Relaxed structures from a DFT study of N on O's site in amorphous InGaZnO4 (cooled at 3 K/ps)

They can include metastable forms and reference structures, such as a clean host or a free molecule. Learned potentials proposed many of the starting structures, and made any amorphous part.

A periodic cell (Ga24In24NO95Zn24, charge -1), relaxed in HSE06:
168
Lattice="12.899 0 0 0 12.899 0 0 0 12.899" pbc="T T T"
O 11.21 3.445 0.009
O 5.218 3.839 0.21
O 5.452 6.636 0.211
O 1.772 2.918 0.275
O 7.849 4.622 0.265
O 2.285 7.779 0.506
O 8.055 8.192 0.482
O 10.991 8.608 0.53
O 8.658 10.997 0.725
O 0.24 5.274 0.769
Ga 9.612 7.389 0.872
Zn 2.066 0.933 1.035
Ga 6.247 5.152 1.038
Ga 5.189 1.074 1.127
O 6.887 1.682 1.055
Zn 3.545 3.512 1.146
In 4.39 8.381 1.165
Zn 1.48 9.614 1.19
O 3.305 10.262 1.209
In 8.417 0.203 1.315
In 12.853 3.308 1.401
In 9.755 4.386 1.368
Zn 10.347 10.211 1.397
O 5.265 12.144 1.49
Ga 11.558 0.213 1.731
In 1.768 6.212 1.783
Zn 7.565 9.583 1.888
O 0.182 1.289 2.046
O 3.698 1.738 1.95
O 10.101 1.22 2.169
O 2.97 4.72 2.449
O 9.564 6.404 2.438
Ga 3.746 11.546 2.406
O 11.258 11.476 2.511
O 5.812 9.089 2.594
O 2.215 12.52 2.706
O 11.401 4.004 2.757
O 6.106 5.468 2.817
O 3.375 7.388 2.854
O 8.614 3.697 2.957
O 9.261 9.426 2.976
O 1.11 9.556 3.057
O 8.018 12.153 3.145
O 0.738 6.745 3.499
Ga 1.086 0.768 3.664
O 5.636 1.474 3.716
Zn 10.092 2.424 3.724
Zn 12.011 5.56 3.694
In 7.955 5.528 3.773
Zn 7.151 2.625 3.876
In 4.179 5.67 3.857
Zn 9.981 7.977 3.99
Ga 1.981 8.178 3.984
In 9.708 11.271 4.027
Zn 6.309 12.555 3.973
O 1.974 2.276 4.072
O 4.611 11.339 4.057
Ga 3.886 2.007 4.156
Ga 5.072 9.449 4.227
O 12.713 12.65 4.483
In 0.145 10.533 4.566
O 4.11 3.714 4.88
O 3.448 8.949 4.903
O 8.61 1.943 5.01
O 11.271 6.883 4.996
O 8.446 7.055 5.05
O 11.09 9.915 5.026
O 11.368 2.138 5.202
O 7.219 4.17 5.233
Zn 1.928 3.805 5.384
O 0.011 4.57 5.356
O 6.345 9.284 5.511
Zn 3.347 11.951 5.519
O 5.173 6.317 5.572
O 3.574 0.919 5.747
O 2.36 5.812 5.665
O 0.969 8.542 5.687
O 7.009 12.373 5.799
O 9.985 12.477 5.757
Ga 11.675 0.452 5.91
Zn 5.551 4.267 6.039
In 0.347 6.588 5.966
Zn 6.714 7.447 6.016
O 1.585 11.159 6.009
Ga 8.432 0.54 6.152
Ga 11.685 3.574 6.244
Zn 9.839 6.494 6.327
Zn 8.441 3.401 6.512
O 10.103 4.567 6.502
In 2.607 9.39 6.801
Zn 11.014 9.41 6.834
In 6.269 10.829 6.875
O 4.169 10.907 6.969
O 1.921 3.002 7.221
In 3.697 6.05 7.193
Ga 3.067 1.579 7.413
N 12.61 0.575 7.458
O 7.933 1.602 7.617
O 5.275 4.778 7.849
O 7.352 7.022 7.794
O 10.242 7.865 7.78
O 3.533 7.922 7.928
O 0.009 6.258 8.02
In 0.74 11.827 7.96
O 11.934 3.441 8.096
O 11.888 10.483 8.078
O 4.625 2.194 8.229
O 7.756 10.208 8.176
O 8.386 4.154 8.484
Zn 10.378 4.588 8.54
Zn 6.174 1.095 8.551
In 0.941 4.375 8.561
O 2.806 0.183 8.696
O 2.144 10.433 8.706
O 5.776 12.118 8.687
In 8.486 8.332 8.842
Ga 3.946 11.406 8.812
Zn 11.805 1.5 8.876
O 2.914 5.026 8.902
In 6.749 5.538 9.122
Ga 4.276 3.725 9.226
Zn 11.695 7.253 9.197
Ga 8.493 2.512 9.336
O 5.053 9.814 9.373
Ga 4.188 8.232 9.611
O 9.94 1.424 9.657
Ga 6.706 10.633 9.688
Ga 11.29 10.689 9.787
O 10.718 5.641 10.117
O 7.124 1.629 10.24
O 5.307 6.968 10.295
O 0.038 11.551 10.319
O 5.696 4.181 10.425
O 11.338 8.886 10.361
O 3.09 2.782 10.503
O 9.792 11.396 10.505
O 0.505 4.272 10.612
O 7.978 6.501 10.579
O 7.772 9.187 10.578
Zn 8.489 0.055 10.671
O 12.445 1.573 10.719
O 2.683 8.414 10.682
In 3.196 0.751 10.827
In 1.816 10.351 10.819
O 3.58 11.514 10.786
O 8.935 3.506 11.066
O 6.984 11.644 11.21
Ga 9.143 5.312 11.258
Ga 1.975 3.792 11.55
O 0.141 7.104 11.454
Ga 0.016 0.041 11.576
Zn 4.719 5.418 11.611
In 10.587 1.861 11.689
Ga 1.98 7.091 11.718
In 12.062 5.248 11.84
In 6.691 7.836 11.796
Zn 8.632 10.479 11.801
O 2.791 5.447 11.904
Ga 12.144 8.641 11.999
In 7.062 2.76 12.092
O 1.729 0.103 12.213
O 4.745 0.672 12.223
O 8.825 1.027 12.341
In 5.144 11.42 12.327
O 0.554 9.863 12.421
O 5.418 9.376 12.502
O 10.174 5.95 12.701
O 11.569 0.074 12.809
